Relaxed structures from a DFT study of the reaction As (adatom) + Si (top layer) → As (top layer) + Si (adatom) (an adatom's exchange into the top layer) on clean Si(001)-2×1, strained by +3.0% in its plane

They can include metastable forms and reference structures, such as a clean host or a free molecule. Learned potentials proposed many of the starting structures, and made any amorphous part.

A slab (AsH32Si112, net moment 1 μB), relaxed in r2SCAN+rVV10 with the first 64 atoms held:
145
Lattice="15.836 0 0 0 15.836 0 0 0 22.5" pbc="T T F"
H 1.98 0.826 6
H 5.939 0.826 6
H 9.898 0.826 6
H 13.857 0.826 6
H 1.98 3.134 6
H 5.939 3.134 6
H 9.898 3.134 6
H 13.857 3.134 6
H 1.98 4.785 6
H 5.939 4.785 6
H 9.898 4.785 6
H 13.857 4.785 6
H 1.98 7.093 6
H 5.939 7.093 6
H 9.898 7.093 6
H 13.857 7.093 6
H 1.98 8.743 6
H 5.939 8.743 6
H 9.898 8.743 6
H 13.857 8.743 6
H 1.98 11.052 6
H 5.939 11.052 6
H 9.898 11.052 6
H 13.857 11.052 6
H 1.98 12.703 6
H 5.939 12.703 6
H 9.898 12.703 6
H 13.857 12.703 6
H 1.98 15.011 6
H 5.939 15.011 6
H 9.898 15.011 6
H 13.857 15.011 6
Si 1.98 1.98 6.943
Si 5.939 1.98 6.943
Si 9.898 1.98 6.943
Si 13.857 1.98 6.943
Si 1.98 5.939 6.943
Si 5.939 5.939 6.943
Si 9.898 5.939 6.943
Si 13.857 5.939 6.943
Si 1.98 9.898 6.943
Si 5.939 9.898 6.943
Si 9.898 9.898 6.943
Si 13.857 9.898 6.943
Si 1.98 13.857 6.943
Si 5.939 13.857 6.943
Si 9.898 13.857 6.943
Si 13.857 13.857 6.943
Si 0 1.98 8.273
Si 3.959 1.98 8.273
Si 7.918 1.98 8.273
Si 11.877 1.98 8.273
Si 0 5.939 8.273
Si 3.959 5.939 8.273
Si 7.918 5.939 8.273
Si 11.877 5.939 8.273
Si 0 9.898 8.273
Si 3.959 9.898 8.273
Si 7.918 9.898 8.273
Si 11.877 9.898 8.273
Si 0 13.857 8.273
Si 3.959 13.857 8.273
Si 7.918 13.857 8.273
Si 11.877 13.857 8.273
Si 4.001 -0.001 9.604
Si 7.901 0.001 9.6
Si 11.935 0.002 9.594
Si 15.822 0.001 9.603
Si 3.975 3.96 9.598
Si 7.869 3.96 9.598
Si 11.892 3.957 9.602
Si 15.784 3.957 9.594
Si 4.012 7.918 9.6
Si 7.901 7.917 9.603
Si 11.916 7.916 9.6
Si 15.819 7.915 9.601
Si 3.977 11.878 9.599
Si 7.867 11.876 9.6
Si 11.894 11.879 9.601
Si 15.799 11.88 9.601
Si 1.996 0.001 10.847
Si 9.929 0.001 10.817
Si 1.952 3.964 10.822
Si 9.873 3.953 10.835
Si 2.004 7.91 10.83
Si 9.914 7.917 10.844
Si 1.967 11.879 10.842
Si 9.874 11.882 10.834
Si 5.956 0.002 11.026
Si 13.879 0.009 11.029
Si 13.836 3.949 11.022
Si 5.918 3.962 11.02
Si 5.961 7.917 11.033
Si 13.87 7.909 11.018
Si 5.917 11.875 11.027
Si 13.842 11.887 11.017
Si 1.959 1.989 12.107
Si 9.901 1.971 12.109
Si 1.979 5.933 12.114
Si 9.875 5.934 12.121
Si 2.005 9.893 12.106
Si 9.874 9.902 12.121
Si 1.984 13.855 12.138
Si 9.901 13.866 12.106
Si 5.946 1.986 12.401
Si 13.855 1.982 12.425
Si 5.935 5.929 12.412
Si 13.877 5.926 12.4
Si 5.936 9.899 12.415
Si 13.858 9.899 12.38
Si 5.952 13.86 12.407
Si 13.832 13.864 12.409
Si 11.75 1.857 13.634
Si 3.84 1.953 13.59
Si 0.123 2.105 13.626
Si 8.04 2.062 13.619
Si 0.127 5.824 13.633
Si 8.037 5.848 13.611
Si 11.77 5.931 13.585
Si 3.839 6.035 13.626
Si 3.837 9.79 13.616
Si 0.116 9.905 13.582
Si 11.766 9.9 13.587
Si 8.037 9.987 13.612
Si 0.09 13.834 13.61
Si 8.046 13.777 13.619
Si 3.861 13.904 13.62
Si 11.742 13.984 13.635
Si 8.936 0.003 14.336
Si 10.837 3.904 14.323
Si 2.919 3.993 14.32
Si 1.047 7.87 14.311
Si 10.836 11.931 14.322
Si 0.926 0.039 14.393
Si 3.145 11.855 14.502
Si 8.656 7.918 14.613
Si 10.994 7.914 14.625
Si 0.846 11.867 14.664
Si 3.184 0.018 14.783
Si 8.621 3.954 14.946
Si 8.621 11.883 14.948
Si 11.164 0.004 15.03
Si 0.696 3.964 15.028
Si 3.267 7.911 14.993
As 9.835 7.916 16.675

A slab (AsH32Si112, net moment 1 μB), relaxed in r2SCAN+rVV10 with the first 64 atoms held:
145
Lattice="15.836 0 0 0 15.836 0 0 0 22.5" pbc="T T F"
H 1.98 0.826 6
H 5.939 0.826 6
H 9.898 0.826 6
H 13.857 0.826 6
H 1.98 3.134 6
H 5.939 3.134 6
H 9.898 3.134 6
H 13.857 3.134 6
H 1.98 4.785 6
H 5.939 4.785 6
H 9.898 4.785 6
H 13.857 4.785 6
H 1.98 7.093 6
H 5.939 7.093 6
H 9.898 7.093 6
H 13.857 7.093 6
H 1.98 8.743 6
H 5.939 8.743 6
H 9.898 8.743 6
H 13.857 8.743 6
H 1.98 11.052 6
H 5.939 11.052 6
H 9.898 11.052 6
H 13.857 11.052 6
H 1.98 12.703 6
H 5.939 12.703 6
H 9.898 12.703 6
H 13.857 12.703 6
H 1.98 15.011 6
H 5.939 15.011 6
H 9.898 15.011 6
H 13.857 15.011 6
Si 1.98 1.98 6.943
Si 5.939 1.98 6.943
Si 9.898 1.98 6.943
Si 13.857 1.98 6.943
Si 1.98 5.939 6.943
Si 5.939 5.939 6.943
Si 9.898 5.939 6.943
Si 13.857 5.939 6.943
Si 1.98 9.898 6.943
Si 5.939 9.898 6.943
Si 9.898 9.898 6.943
Si 13.857 9.898 6.943
Si 1.98 13.857 6.943
Si 5.939 13.857 6.943
Si 9.898 13.857 6.943
Si 13.857 13.857 6.943
Si 0 1.98 8.273
Si 3.959 1.98 8.273
Si 7.918 1.98 8.273
Si 11.877 1.98 8.273
Si 0 5.939 8.273
Si 3.959 5.939 8.273
Si 7.918 5.939 8.273
Si 11.877 5.939 8.273
Si 0 9.898 8.273
Si 3.959 9.898 8.273
Si 7.918 9.898 8.273
Si 11.877 9.898 8.273
Si 0 13.857 8.273
Si 3.959 13.857 8.273
Si 7.918 13.857 8.273
Si 11.877 13.857 8.273
Si 3.969 0.003 9.609
Si 7.852 0.003 9.604
Si 11.895 0 9.604
Si 15.806 0.007 9.622
Si 7.914 3.95 9.583
Si 3.989 3.962 9.606
Si 11.924 3.957 9.585
Si 15.805 3.96 9.595
Si 3.976 7.918 9.594
Si 7.886 7.931 9.57
Si 11.898 7.919 9.597
Si 15.79 7.915 9.605
Si 4.005 11.871 9.612
Si 7.892 11.874 9.61
Si 11.927 11.878 9.588
Si 15.833 11.869 9.615
Si 9.863 -0.001 10.82
Si 1.97 3.956 10.848
Si 9.926 3.955 10.819
Si 1.965 7.9 10.845
Si 9.874 7.922 10.816
Si 9.925 11.878 10.82
Si 1.979 0.022 10.883
Si 2.013 11.844 10.877
Si 5.9 0.01 11.048
Si 13.838 0.005 11.038
Si 5.976 3.939 10.984
Si 13.854 3.954 11.01
Si 13.831 7.913 11.029
Si 5.949 7.954 10.969
Si 13.869 11.879 11.012
Si 5.95 11.872 11.054
Si 9.889 1.977 12.106
Si 1.866 5.922 12.127
Si 9.893 5.94 12.093
Si 9.893 9.899 12.101
Si 2.005 13.854 12.137
Si 9.893 13.856 12.105
Si 1.962 2.008 12.177
Si 2.009 9.845 12.16
Si 6.048 5.957 12.256
Si 5.926 2.007 12.434
Si 13.842 1.991 12.412
Si 13.815 5.924 12.393
Si 5.937 9.876 12.438
Si 13.821 9.907 12.392
Si 13.839 13.846 12.404
Si 5.934 13.86 12.433
Si 3.95 5.992 13.332
Si 8.037 1.882 13.621
Si 0.087 2.082 13.63
Si 11.74 2.086 13.618
Si 0.039 5.835 13.624
Si 11.731 5.835 13.611
Si 8.048 6.044 13.605
Si 0.072 9.847 13.596
Si 8.049 9.796 13.62
Si 11.735 10 13.623
Si 11.742 13.758 13.623
Si 0.108 13.89 13.596
Si 8.044 13.957 13.626
Si 3.83 2.126 13.685
Si 3.843 9.883 13.701
Si 3.841 13.768 13.656
Si 10.866 0.005 14.327
Si 8.912 3.961 14.316
Si 10.858 7.917 14.318
Si 1.046 11.852 14.328
Si 8.921 11.877 14.331
Si 3.035 0.023 14.399
Si 0.785 0.052 14.636
Si 2.85 4.15 14.636
Si 3.056 7.802 14.625
Si 0.697 7.852 14.663
Si 8.64 0.002 14.982
Si 0.531 3.968 15.012
Si 11.134 3.964 14.977
Si 8.633 7.916 14.98
Si 3.255 11.841 14.954
Si 11.145 11.879 14.984
As 4.096 5.901 15.716

A slab (AsH32Si112, net moment 1 μB), relaxed in r2SCAN+rVV10 with the first 64 atoms held:
145
Lattice="15.836 0 0 0 15.836 0 0 0 22.5" pbc="T T F"
H 1.98 0.826 6
H 5.939 0.826 6
H 9.898 0.826 6
H 13.857 0.826 6
H 1.98 3.134 6
H 5.939 3.134 6
H 9.898 3.134 6
H 13.857 3.134 6
H 1.98 4.785 6
H 5.939 4.785 6
H 9.898 4.785 6
H 13.857 4.785 6
H 1.98 7.093 6
H 5.939 7.093 6
H 9.898 7.093 6
H 13.857 7.093 6
H 1.98 8.743 6
H 5.939 8.743 6
H 9.898 8.743 6
H 13.857 8.743 6
H 1.98 11.052 6
H 5.939 11.052 6
H 9.898 11.052 6
H 13.857 11.052 6
H 1.98 12.703 6
H 5.939 12.703 6
H 9.898 12.703 6
H 13.857 12.703 6
H 1.98 15.011 6
H 5.939 15.011 6
H 9.898 15.011 6
H 13.857 15.011 6
Si 1.98 1.98 6.943
Si 5.939 1.98 6.943
Si 9.898 1.98 6.943
Si 13.857 1.98 6.943
Si 1.98 5.939 6.943
Si 5.939 5.939 6.943
Si 9.898 5.939 6.943
Si 13.857 5.939 6.943
Si 1.98 9.898 6.943
Si 5.939 9.898 6.943
Si 9.898 9.898 6.943
Si 13.857 9.898 6.943
Si 1.98 13.857 6.943
Si 5.939 13.857 6.943
Si 9.898 13.857 6.943
Si 13.857 13.857 6.943
Si 0 1.98 8.273
Si 3.959 1.98 8.273
Si 7.918 1.98 8.273
Si 11.877 1.98 8.273
Si 0 5.939 8.273
Si 3.959 5.939 8.273
Si 7.918 5.939 8.273
Si 11.877 5.939 8.273
Si 0 9.898 8.273
Si 3.959 9.898 8.273
Si 7.918 9.898 8.273
Si 11.877 9.898 8.273
Si 0 13.857 8.273
Si 3.959 13.857 8.273
Si 7.918 13.857 8.273
Si 11.877 13.857 8.273
Si 4.011 -0.001 9.607
Si 15.819 -0.001 9.601
Si 3.992 3.964 9.612
Si 7.877 3.963 9.611
Si 11.884 3.965 9.613
Si 15.8 3.96 9.597
Si 3.988 7.907 9.578
Si 7.906 7.92 9.595
Si 11.931 7.923 9.595
Si 15.822 7.918 9.595
Si 3.957 11.887 9.582
Si 7.882 11.876 9.599
Si 11.9 11.875 9.601
Si 15.783 11.878 9.588
Si 7.901 15.829 9.606
Si 11.901 15.825 9.617
Si 1.97 3.962 10.838
Si 1.999 7.925 10.833
Si 9.927 7.911 10.832
Si 1.946 11.88 10.821
Si 9.891 11.856 10.848
Si 2.002 15.831 10.839
Si 9.869 3.982 10.87
Si 9.892 15.803 10.879
Si 5.968 -0.001 11.04
Si 13.847 3.966 11.013
Si 5.934 7.894 10.97
Si 13.887 7.924 11.014
Si 5.899 11.905 10.975
Si 13.848 11.872 11.018
Si 13.871 15.827 11.021
Si 5.939 3.977 11.057
Si 2.004 1.985 12.12
Si 9.875 1.977 12.131
Si 2.008 5.94 12.118
Si 1.978 9.906 12.104
Si 10.017 9.874 12.118
Si 1.976 13.85 12.11
Si 9.899 5.967 12.162
Si 9.885 13.805 12.172
Si 5.835 9.898 12.253
Si 5.955 1.981 12.427
Si 13.853 1.98 12.382
Si 13.847 5.946 12.389
Si 5.971 5.982 12.44
Si 13.895 9.898 12.398
Si 5.93 13.839 12.42
Si 13.889 13.847 12.403
Si 7.932 9.912 13.335
Si 3.855 1.88 13.619
Si 0.11 1.994 13.587
Si 11.762 1.965 13.591
Si 8.047 2.071 13.646
Si 0.11 5.933 13.58
Si 3.861 6.055 13.615
Si 11.784 6.091 13.634
Si 3.837 9.819 13.604
Si 11.832 9.783 13.626
Si 0.137 10.018 13.626
Si 0.136 13.729 13.636
Si 11.8 13.839 13.611
Si 3.833 13.935 13.616
Si 8.072 6.016 13.695
Si 8.011 13.77 13.683
Si 10.893 4.034 14.322
Si 1.045 7.97 14.305
Si 2.941 11.875 14.308
Si 1.032 15.787 14.309
Si 3.156 3.968 14.427
Si 8.76 0 14.565
Si 0.867 3.967 14.633
Si 9.009 8.073 14.635
Si 8.843 11.722 14.642
Si 11.2 11.814 14.64
Si 11.051 15.817 14.651
Si 8.675 4.022 14.875
Si 3.267 7.939 14.963
Si 0.717 11.869 15.035
Si 3.252 15.824 14.957
Si 11.337 7.946 15.078
As 7.779 9.846 15.721

A slab (AsH32Si112, net moment 1 μB), relaxed in r2SCAN+rVV10 with the first 64 atoms held:
145
Lattice="15.836 0 0 0 15.836 0 0 0 22.5" pbc="T T F"
H 1.98 0.826 6
H 5.939 0.826 6
H 9.898 0.826 6
H 13.857 0.826 6
H 1.98 3.134 6
H 5.939 3.134 6
H 9.898 3.134 6
H 13.857 3.134 6
H 1.98 4.785 6
H 5.939 4.785 6
H 9.898 4.785 6
H 13.857 4.785 6
H 1.98 7.093 6
H 5.939 7.093 6
H 9.898 7.093 6
H 13.857 7.093 6
H 1.98 8.743 6
H 5.939 8.743 6
H 9.898 8.743 6
H 13.857 8.743 6
H 1.98 11.052 6
H 5.939 11.052 6
H 9.898 11.052 6
H 13.857 11.052 6
H 1.98 12.703 6
H 5.939 12.703 6
H 9.898 12.703 6
H 13.857 12.703 6
H 1.98 15.011 6
H 5.939 15.011 6
H 9.898 15.011 6
H 13.857 15.011 6
Si 1.98 1.98 6.943
Si 5.939 1.98 6.943
Si 9.898 1.98 6.943
Si 13.857 1.98 6.943
Si 1.98 5.939 6.943
Si 5.939 5.939 6.943
Si 9.898 5.939 6.943
Si 13.857 5.939 6.943
Si 1.98 9.898 6.943
Si 5.939 9.898 6.943
Si 9.898 9.898 6.943
Si 13.857 9.898 6.943
Si 1.98 13.857 6.943
Si 5.939 13.857 6.943
Si 9.898 13.857 6.943
Si 13.857 13.857 6.943
Si 0 1.98 8.273
Si 3.959 1.98 8.273
Si 7.918 1.98 8.273
Si 11.877 1.98 8.273
Si 0 5.939 8.273
Si 3.959 5.939 8.273
Si 7.918 5.939 8.273
Si 11.877 5.939 8.273
Si 0 9.898 8.273
Si 3.959 9.898 8.273
Si 7.918 9.898 8.273
Si 11.877 9.898 8.273
Si 0 13.857 8.273
Si 3.959 13.857 8.273
Si 7.918 13.857 8.273
Si 11.877 13.857 8.273
Si 4.001 -0.001 9.6
Si 3.982 3.958 9.603
Si 7.894 3.967 9.624
Si 11.893 3.964 9.61
Si 15.79 3.963 9.608
Si 4 7.918 9.594
Si 7.889 7.918 9.592
Si 11.91 7.919 9.597
Si 15.831 7.909 9.586
Si 3.973 11.88 9.594
Si 7.871 11.878 9.593
Si 11.905 11.877 9.583
Si 15.804 11.887 9.571
Si 7.908 15.828 9.612
Si 11.907 15.83 9.613
Si 15.803 15.829 9.617
Si 1.965 3.957 10.839
Si 2 7.926 10.838
Si 9.895 7.92 10.832
Si 1.953 11.879 10.819
Si 9.89 11.875 10.808
Si 1.994 15.824 10.841
Si 9.905 3.988 10.889
Si 9.914 15.815 10.878
Si 5.926 3.959 11.037
Si 13.833 3.97 11.039
Si 5.946 7.925 11.011
Si 13.887 7.903 10.98
Si 5.912 11.882 11.011
Si 13.867 11.898 10.969
Si 5.955 15.828 11.022
Si 13.846 15.81 11.055
Si 1.994 1.978 12.12
Si 9.902 1.979 12.147
Si 1.992 5.936 12.118
Si 1.965 9.909 12.108
Si 9.842 9.905 12.073
Si 1.969 13.845 12.115
Si 9.913 13.81 12.14
Si 9.91 5.988 12.18
Si 13.928 9.908 12.269
Si 5.934 1.965 12.409
Si 13.839 1.976 12.409
Si 5.92 5.956 12.4
Si 13.828 5.967 12.424
Si 5.903 9.911 12.383
Si 5.927 13.845 12.407
Si 13.842 13.807 12.446
Si 11.832 9.905 13.365
Si 8.008 9.956 13.547
Si 3.842 1.873 13.619
Si 0.104 1.989 13.592
Si 8.028 1.968 13.618
Si 11.758 1.977 13.643
Si 0.102 5.931 13.588
Si 8.001 5.985 13.616
Si 3.836 6.05 13.618
Si 3.822 9.824 13.609
Si 0.104 10.02 13.617
Si 0.118 13.719 13.638
Si 8.044 13.773 13.58
Si 3.831 13.929 13.62
Si 11.754 6.078 13.714
Si 11.731 13.71 13.694
Si 1.022 7.975 14.3
Si 2.921 11.876 14.32
Si 1.023 15.776 14.309
Si 3.147 3.961 14.438
Si 0.857 3.961 14.642
Si 8.721 3.984 14.642
Si 11.021 4.008 14.621
Si 8.723 15.784 14.627
Si 11.012 15.779 14.604
Si 8.632 7.99 14.689
Si 11.001 8.12 14.794
Si 10.932 11.681 14.782
Si 3.241 7.943 14.961
As 8.499 11.844 14.985
Si 0.691 11.862 15.033
Si 3.242 15.817 14.96
Si 12.195 9.937 15.751
